Relaxed surfaces of Nb3W5 (R3m)

Miller indices refer to the conventional cell with roughly a = 4.5 Å, c = 22.2 Å. A slab's termination, or an adsorbate's site, needn't be the most stable one. Unless it was free, the lattice is the bulk crystal's, which may come from another functional.

A (0001) slab with N added as an adsorbate (NNb18W30), relaxed in RPBE with the first 24 atoms held:
49
Lattice="0 7.9227 0 -6.8613 3.9613 0 0 0 28.7904" pbc="T T F"
Nb 0 0 6.318
Nb -2.287 3.961 6.318
Nb -4.574 7.923 6.318
W -4.574 2.641 7.193
W 0 2.641 7.193
W -2.287 6.602 7.193
W -2.287 1.32 7.949
W -4.574 5.282 7.949
W 0 5.282 7.949
W 0 0 8.92
W -2.287 3.961 8.92
W -4.574 7.923 8.92
Nb -4.574 2.641 9.848
Nb 0 2.641 9.848
Nb -2.287 6.602 9.848
W -2.287 1.32 10.791
W -4.574 5.282 10.791
W 0 5.282 10.791
W 0 0 11.71
W -2.287 3.961 11.71
W -4.574 7.923 11.71
Nb -4.574 2.641 12.67
Nb 0 2.641 12.67
Nb -2.287 6.602 12.67
Nb -2.286 1.32 13.595
Nb -4.573 5.281 13.595
Nb -6.86 9.242 13.592
W 0 0.001 14.542
W -2.288 3.961 14.542
W -4.568 7.919 14.527
W -4.57 2.65 15.489
W -0.005 2.633 15.489
W -2.286 6.602 15.488
W -4.576 5.284 16.405
W -6.845 9.234 16.369
W -2.29 9.244 16.405
Nb -2.275 3.986 17.349
Nb -4.566 7.918 17.293
Nb -0.015 7.9 17.349
W -0.014 2.601 18.323
W -4.547 2.673 18.323
W -2.299 6.609 18.359
W -6.705 9.153 19.008
W -2.312 1.358 19.064
W -4.619 5.284 19.064
Nb -4.535 7.9 19.969
Nb -2.307 4.185 20.065
Nb -0.204 7.828 20.065
N -1.278 6.02 20.19

A (0001) slab with N added as an adsorbate (NNb18W30), relaxed in RPBE with the first 24 atoms held:
49
Lattice="0 7.9227 0 -6.8613 3.9613 0 0 0 28.7904" pbc="T T F"
Nb 0 0 6.315
Nb -2.287 3.961 6.315
Nb -4.574 7.923 6.315
W -2.287 1.32 7.232
W -4.574 5.282 7.232
W 0 5.282 7.232
W -4.574 2.641 7.957
W 0 2.641 7.957
W -2.287 6.602 7.957
Nb 0 0 8.963
Nb -2.287 3.961 8.963
Nb -4.574 7.923 8.963
W -2.287 1.32 9.882
W -4.574 5.282 9.882
W 0 5.282 9.882
W -4.574 2.641 10.794
W 0 2.641 10.794
W -2.287 6.602 10.794
W 0 0 11.743
W -2.287 3.961 11.743
W -4.574 7.923 11.743
Nb -2.287 1.32 12.67
Nb -4.574 5.282 12.67
Nb 0 5.282 12.67
Nb -4.572 2.642 13.597
Nb -6.859 6.604 13.597
Nb -2.285 6.603 13.598
W -6.853 3.966 14.564
W -2.285 3.96 14.573
W -4.574 7.925 14.573
W -2.289 1.329 15.491
W -4.572 5.283 15.488
W -6.855 9.237 15.491
Nb -4.574 2.642 16.436
Nb -6.86 6.602 16.436
Nb -2.271 6.611 16.402
W -6.844 3.972 17.345
W -2.296 3.985 17.388
W -4.558 7.903 17.388
W -2.295 1.365 18.333
W -6.826 9.214 18.333
W -4.578 5.28 18.354
W -2.121 6.698 19.043
W -0.039 2.647 19.105
W -4.588 10.527 19.105
Nb -6.814 3.989 19.969
Nb -2.463 4.05 20.044
Nb -4.586 7.726 20.044
N -3.562 5.866 20.197

A (0001) slab with O added as an adsorbate (Nb18OW30), relaxed in RPBE with the first 24 atoms held:
49
Lattice="0 7.9227 0 -6.8613 3.9613 0 0 0 28.7904" pbc="T T F"
Nb 0 0 6.318
Nb -2.287 3.961 6.318
Nb -4.574 7.923 6.318
W -4.574 2.641 7.193
W 0 2.641 7.193
W -2.287 6.602 7.193
W -2.287 1.32 7.949
W -4.574 5.282 7.949
W 0 5.282 7.949
W 0 0 8.92
W -2.287 3.961 8.92
W -4.574 7.923 8.92
Nb -4.574 2.641 9.848
Nb 0 2.641 9.848
Nb -2.287 6.602 9.848
W -2.287 1.32 10.791
W -4.574 5.282 10.791
W 0 5.282 10.791
W 0 0 11.71
W -2.287 3.961 11.71
W -4.574 7.923 11.71
Nb -4.574 2.641 12.67
Nb 0 2.641 12.67
Nb -2.287 6.602 12.67
Nb -2.286 1.321 13.594
Nb -4.575 5.281 13.6
Nb -6.86 9.243 13.594
W 0 0 14.533
W -2.287 3.961 14.541
W -4.574 7.923 14.541
W -4.576 2.645 15.494
W -6.859 6.599 15.494
W -2.281 6.606 15.492
W -2.278 1.319 16.391
W -4.572 5.283 16.394
W -6.858 9.252 16.391
Nb -6.845 3.971 17.346
Nb -2.3 3.98 17.319
Nb -4.564 7.902 17.319
W -0.01 2.641 18.285
W -2.26 6.618 18.324
W -4.579 10.555 18.285
W -2.29 1.33 19.04
W -6.855 9.236 19.04
W -4.604 5.265 19.168
Nb -2.21 3.961 19.948
Nb -4.536 7.99 19.948
Nb -0.147 7.838 20.167
O -5.44 4.782 20.883

A (0001) slab with O added as an adsorbate (Nb18OW30), relaxed in RPBE with the first 24 atoms held:
49
Lattice="0 7.9227 0 -6.8613 3.9613 0 0 0 28.7904" pbc="T T F"
Nb 0 0 6.315
Nb -2.287 3.961 6.315
Nb -4.574 7.923 6.315
W -2.287 1.32 7.232
W -4.574 5.282 7.232
W 0 5.282 7.232
W -4.574 2.641 7.957
W 0 2.641 7.957
W -2.287 6.602 7.957
Nb 0 0 8.963
Nb -2.287 3.961 8.963
Nb -4.574 7.923 8.963
W -2.287 1.32 9.882
W -4.574 5.282 9.882
W 0 5.282 9.882
W -4.574 2.641 10.794
W 0 2.641 10.794
W -2.287 6.602 10.794
W 0 0 11.743
W -2.287 3.961 11.743
W -4.574 7.923 11.743
Nb -2.287 1.32 12.67
Nb -4.574 5.282 12.67
Nb 0 5.282 12.67
Nb -4.575 2.643 13.597
Nb 0 2.641 13.6
Nb -2.287 6.604 13.597
W 0 0.001 14.569
W -2.288 3.963 14.57
W -4.573 7.924 14.57
W -2.285 1.325 15.498
W -4.577 5.286 15.498
W 0 5.287 15.493
Nb 0 2.644 16.424
Nb -4.581 2.651 16.424
Nb -2.28 6.613 16.424
W 0 0.021 17.383
W -2.264 3.963 17.363
W -4.597 7.925 17.363
W -4.576 5.279 18.291
W 0 5.322 18.332
W -2.285 9.241 18.291
W -4.569 2.646 19.081
W -2.293 6.607 19.081
W 0 2.612 19.223
Nb -2.341 4.034 19.95
Nb -4.52 7.995 19.95
Nb 0 7.778 20.141
O 0 1.669 20.929

A (0001) slab with O added as an adsorbate (Nb18OW30), relaxed in RPBE with the first 24 atoms held:
49
Lattice="0 7.9227 0 -6.8613 3.9613 0 0 0 28.7904" pbc="T T F"
Nb 0 0 6.318
Nb -2.287 3.961 6.318
Nb -4.574 7.923 6.318
W -4.574 2.641 7.193
W 0 2.641 7.193
W -2.287 6.602 7.193
W -2.287 1.32 7.949
W -4.574 5.282 7.949
W 0 5.282 7.949
W 0 0 8.92
W -2.287 3.961 8.92
W -4.574 7.923 8.92
Nb -4.574 2.641 9.848
Nb 0 2.641 9.848
Nb -2.287 6.602 9.848
W -2.287 1.32 10.791
W -4.574 5.282 10.791
W 0 5.282 10.791
W 0 0 11.71
W -2.287 3.961 11.71
W -4.574 7.923 11.71
Nb -4.574 2.641 12.67
Nb 0 2.641 12.67
Nb -2.287 6.602 12.67
Nb -2.287 1.32 13.594
Nb -4.574 5.282 13.596
Nb 0 5.282 13.594
W -2.283 3.959 14.541
W -4.574 7.927 14.541
W -0.004 7.92 14.541
W -0.002 2.642 15.491
W -2.285 6.603 15.491
W -4.574 10.562 15.491
W -2.287 1.32 16.406
W -4.574 5.282 16.358
W 0 5.282 16.406
Nb -6.84 3.974 17.33
Nb -2.309 3.974 17.33
Nb -4.574 7.898 17.33
W -0.004 2.643 18.304
W -2.283 6.604 18.304
W -4.574 10.559 18.304
W -2.287 1.32 19.055
W 0 5.282 19.055
W -4.574 5.282 19.173
Nb -2.239 3.934 19.994
Nb -0.048 7.895 19.994
Nb -4.574 7.978 19.994
O -4.574 5.282 21.024

A (11-20) slab with N added as an adsorbate (NNb12W20), relaxed in RPBE with the first 16 atoms held:
33
Lattice="7.9227 0 0 2.6409 7.4804 0 0 0 21.6413" pbc="T T F"
Nb 5.261 0.921 6.099
Nb 5.289 3.78 6.106
Nb 2.659 7.457 6.107
W 2.611 4.655 6.242
W 2.628 1.889 6.263
W 7.944 2.823 6.253
W 7.918 5.579 6.274
W 5.306 6.559 6.254
Nb 1.317 0.932 8.433
W 6.598 1.887 8.38
W 3.975 2.807 8.399
W 6.599 4.673 8.427
W 3.96 5.591 8.398
W 9.238 6.549 8.403
Nb 6.602 7.47 8.44
Nb 9.245 3.751 8.456
Nb 5.273 0.942 10.721
W 2.635 1.889 10.739
Nb 5.309 3.768 10.666
W 2.647 4.666 10.725
W 5.273 6.551 10.75
Nb 10.542 7.456 10.691
W 7.937 2.803 10.751
W 7.923 5.59 10.767
W 6.578 1.898 12.891
W 6.572 4.653 12.912
W 3.959 5.569 12.878
W 9.265 6.555 12.901
W 3.96 2.807 12.954
Nb 1.305 0.926 13.063
Nb 9.234 3.778 13.084
Nb 6.619 7.438 13.088
N 2.712 1.918 14.115

A (11-20) slab with N added as an adsorbate (NNb12W20), relaxed in RPBE with the first 16 atoms held:
33
Lattice="7.9227 0 0 2.6409 7.4804 0 0 0 21.6413" pbc="T T F"
Nb 5.261 0.921 6.099
Nb 5.289 3.78 6.106
Nb 2.659 7.457 6.107
W 2.611 4.655 6.242
W 2.628 1.889 6.263
W 7.944 2.823 6.253
W 7.918 5.579 6.274
W 5.306 6.559 6.254
Nb 1.317 0.932 8.433
W 6.598 1.887 8.38
W 3.975 2.807 8.399
W 6.599 4.673 8.427
W 3.96 5.591 8.398
W 9.238 6.549 8.403
Nb 6.602 7.47 8.44
Nb 9.245 3.751 8.456
Nb 0.023 0.006 10.684
Nb 5.284 0.926 10.722
Nb 5.264 3.738 10.668
W 2.633 4.682 10.728
W 7.918 5.588 10.728
W 2.636 1.888 10.787
W 7.929 2.811 10.753
W 5.278 6.542 10.751
W 6.59 1.884 12.885
W 3.988 2.829 12.898
W 3.953 5.583 12.872
W 9.244 6.542 12.945
W 6.596 4.669 12.954
Nb 3.965 -0.001 13.085
Nb 1.293 0.92 13.054
Nb 1.337 3.768 13.084
N 7.916 5.61 14.062

A (11-20) slab with O added as an adsorbate (Nb12OW20), relaxed in RPBE with the first 16 atoms held:
33
Lattice="7.9227 0 0 2.6409 7.4804 0 0 0 21.6413" pbc="T T F"
Nb 5.261 0.921 6.099
Nb 5.289 3.78 6.106
Nb 2.659 7.457 6.107
W 2.611 4.655 6.242
W 2.628 1.889 6.263
W 7.944 2.823 6.253
W 7.918 5.579 6.274
W 5.306 6.559 6.254
Nb 1.317 0.932 8.433
W 6.598 1.887 8.38
W 3.975 2.807 8.399
W 6.599 4.673 8.427
W 3.96 5.591 8.398
W 9.238 6.549 8.403
Nb 6.602 7.47 8.44
Nb 9.245 3.751 8.456
Nb 5.275 0.939 10.722
W 7.932 2.809 10.744
Nb 5.294 3.757 10.673
W 2.641 4.673 10.718
W 5.275 6.547 10.746
Nb 10.557 7.468 10.697
W 2.636 1.891 10.767
W 7.925 5.587 10.752
W 6.585 1.902 12.887
W 6.56 4.643 12.906
W 3.95 5.565 12.867
W 9.277 6.567 12.894
W 3.949 2.821 12.963
Nb 6.646 7.391 13.038
Nb 1.312 0.947 13.071
Nb 9.223 3.8 13.073
O 2.467 2.257 14.206

A (11-20) slab with O added as an adsorbate (Nb12OW20), relaxed in RPBE with the first 16 atoms held:
33
Lattice="7.9227 0 0 2.6409 7.4804 0 0 0 21.6413" pbc="T T F"
Nb 5.261 0.921 6.099
Nb 5.289 3.78 6.106
Nb 2.659 7.457 6.107
W 2.611 4.655 6.242
W 2.628 1.889 6.263
W 7.944 2.823 6.253
W 7.918 5.579 6.274
W 5.306 6.559 6.254
Nb 1.317 0.932 8.433
W 6.598 1.887 8.38
W 3.975 2.807 8.399
W 6.599 4.673 8.427
W 3.96 5.591 8.398
W 9.238 6.549 8.403
Nb 6.602 7.47 8.44
Nb 9.245 3.751 8.456
Nb 5.278 0.932 10.704
W 7.935 2.799 10.745
Nb 5.276 3.753 10.693
W 2.634 4.665 10.705
W 7.927 5.591 10.744
Nb 2.64 7.462 10.704
W 2.633 1.895 10.761
W 5.277 6.55 10.753
W 6.572 1.866 12.886
W 3.965 2.837 12.89
W 6.63 4.586 12.878
W 3.989 5.601 12.943
W 9.276 6.561 12.882
Nb 1.346 3.794 13.041
Nb 1.274 0.968 13.075
Nb 6.588 7.442 13.08
O 4.888 6.931 14.205
